Relaxed structures: Fd-3m TiW(100) [bcc (100)] on P213 RhSi(100)

1 cell of TiW(100) on 1 of RhSi(100), with [01-1] along [010]; the film is strained by +4.3% and +4.3% in the plane and −4.9% along its normal. The learned potential PET-MAD placed the film on the substrate, for up to three pairs of terminations. DFT then relaxed up to 6 Å on each side of the interface, with the rest of the substrate held and the rest of the film rigid, and the same atoms of each slab alone.

The interface (10 Rh, 10 Si, 8 Ti and 8 W atoms), relaxed in r2SCAN+rVV10:
36
Lattice="4.6776 0 0 0 4.6776 0 0 0 35.84" pbc="T T F"
Si 4.167 1.924 6.795
Rh 1.879 2.722 6.813
Si 1.928 0.41 7.46
Rh 4.241 4.27 7.593
Si 2.773 2.77 9.01
Rh 0.424 1.891 9.064
Rh 2.772 0.45 9.902
Si 0.431 4.249 9.868
Rh 1.894 2.797 11.336
Si 4.239 1.909 11.35
Si 1.906 0.427 12.201
Rh 4.219 4.224 12.234
Rh 0.45 1.873 13.638
Si 2.764 2.781 13.684
Rh 2.783 0.459 14.578
Si 0.412 4.254 14.568
Si 4.242 1.899 15.928
Rh 1.835 2.832 15.973
Si 1.863 0.652 16.938
Rh 4.207 4.163 16.942
Ti 4.242 1.604 18.48
W 1.877 3.614 18.69
Ti 1.891 1.395 19.97
W 4.228 3.782 20.051
W 4.23 1.438 21.524
Ti 1.892 3.773 21.535
W 1.891 1.431 23.043
Ti 4.232 3.777 23.055
Ti 4.228 1.433 24.529
W 1.89 3.772 24.529
W 4.228 3.771 26.031
Ti 1.89 1.431 26.057
W 4.23 1.431 27.588
Ti 1.891 3.768 27.607
W 1.896 1.426 28.839
Ti 4.224 3.776 29.042

The slab of P213 RhSi(100) alone (10 Rh and 10 Si atoms), relaxed in r2SCAN+rVV10:
20
Lattice="4.6776 0 0 0 4.6776 0 0 0 23.04" pbc="T T F"
Si 4.167 1.924 6.542
Rh 1.879 2.722 6.561
Si 1.928 0.41 7.208
Rh 4.241 4.27 7.341
Rh 0.424 1.891 8.812
Si 2.773 2.77 8.757
Rh 2.772 0.45 9.65
Si 0.431 4.249 9.616
Si 4.239 1.909 11.098
Rh 1.894 2.797 11.083
Si 1.9 0.435 11.942
Rh 4.232 4.228 11.961
Rh 0.43 1.884 13.41
Si 2.76 2.776 13.437
Rh 2.763 0.461 14.258
Si 0.415 4.241 14.292
Rh 1.883 2.756 15.722
Si 4.246 1.955 15.864
Si 1.804 0.408 16.477
Rh 4.209 4.301 16.521

The strained slab of Fd-3m TiW(100) [bcc (100)] alone (8 Ti and 8 W atoms), relaxed in r2SCAN+rVV10:
16
Lattice="4.6776 0 0 0 4.6776 0 0 0 24" pbc="T T F"
Ti 4.223 1.402 6.761
W 1.884 3.739 7.017
Ti 1.884 1.401 8.148
W 4.223 3.74 8.23
W 4.223 1.401 9.744
Ti 1.885 3.74 9.71
W 1.884 1.401 11.25
Ti 4.224 3.739 11.279
Ti 4.222 1.4 12.749
W 1.884 3.739 12.749
Ti 1.884 1.398 14.277
W 4.222 3.737 14.25
W 4.224 1.398 15.808
Ti 1.885 3.735 15.827
W 1.89 1.393 17.059
Ti 4.218 3.743 17.261
